Relaxed point defects in Ba2ZnBiO6 (Fm-3m)

Each is one defect in a periodic cell, named by the atoms that it adds and removes. Nearby atoms may have rearranged, and its site needn't be the most stable one. Unless it was free, the lattice is the bulk crystal's, which may come from another functional.

One O vacancy (Ba12Bi6O35Zn6, net moment 2 μB), relaxed in r2SCAN:
59
Lattice="8.3058 4.1529 -4.1529 4.1529 -8.3058 -4.1529 -8.3058 4.1529 -4.1529" pbc="T T T"
O 4.285 -0.013 -10.462
Ba 2.047 2.08 -10.36
O 2.052 -0.054 -8.362
O -0.19 -2.12 -8.302
O 4.145 -2.097 -8.315
O 8.298 -2.059 -8.301
O -2.056 0.037 -8.284
Zn -0.013 0.002 -8.305
Bi 4.158 -0.012 -8.329
O 6.246 0.006 -8.262
Zn 8.283 -0.014 -8.3
O -0.017 2.078 -8.294
O 4.142 2.07 -8.318
O 2.093 4.109 -8.312
Zn 4.13 4.147 -8.292
Bi 0.005 4.176 -8.294
O 0.132 6.309 -8.293
O -0.19 -4.16 -6.26
Ba -2.045 2.052 -6.256
O 4.153 -4.166 -6.237
O 8.291 -4.159 -6.203
Ba 6.225 -2.061 -6.206
Ba 2.107 -2.05 -6.204
O -4.151 -0.01 -6.208
O -0.001 -0.002 -6.239
O 4.136 -0.012 -6.231
O 8.294 0.012 -6.223
Ba 2.072 2.053 -6.245
Ba 6.2 2.054 -6.233
O -4.343 4.149 -6.186
O 4.145 4.148 -6.246
O -0.008 4.162 -6.208
Ba -2.077 6.243 -6.243
Ba 2.077 6.155 -6.155
Ba -2.071 -2.001 -6.145
O 4.286 -6.314 -4.154
O 2.062 -4.207 -4.184
Bi 4.166 -4.18 -4.151
O 4.151 -2.067 -4.151
O 2.097 -0.022 -4.19
Zn 4.14 -0.001 -4.155
O 0.002 -2.098 -4.143
O -2.091 0.031 -4.099
Bi 0.013 -0.002 -4.126
O 6.205 0.057 -4.099
O 4.138 2.05 -4.147
O -4.343 2.107 -4.146
O 0 2.084 -4.139
Bi -4.031 4.147 -4.147
O -2.022 4.145 -4.145
Zn 0.011 4.147 -4.147
O 2.047 4.15 -4.15
Bi 4.133 4.149 -4.149
O 6.194 4.146 -4.146
Zn 8.153 4.15 -4.15
Ba 2.081 -2.161 -2.151
Ba -2.067 2.052 -2.052
Ba 2.078 2.141 -2.141
O 0.133 0.001 -1.992
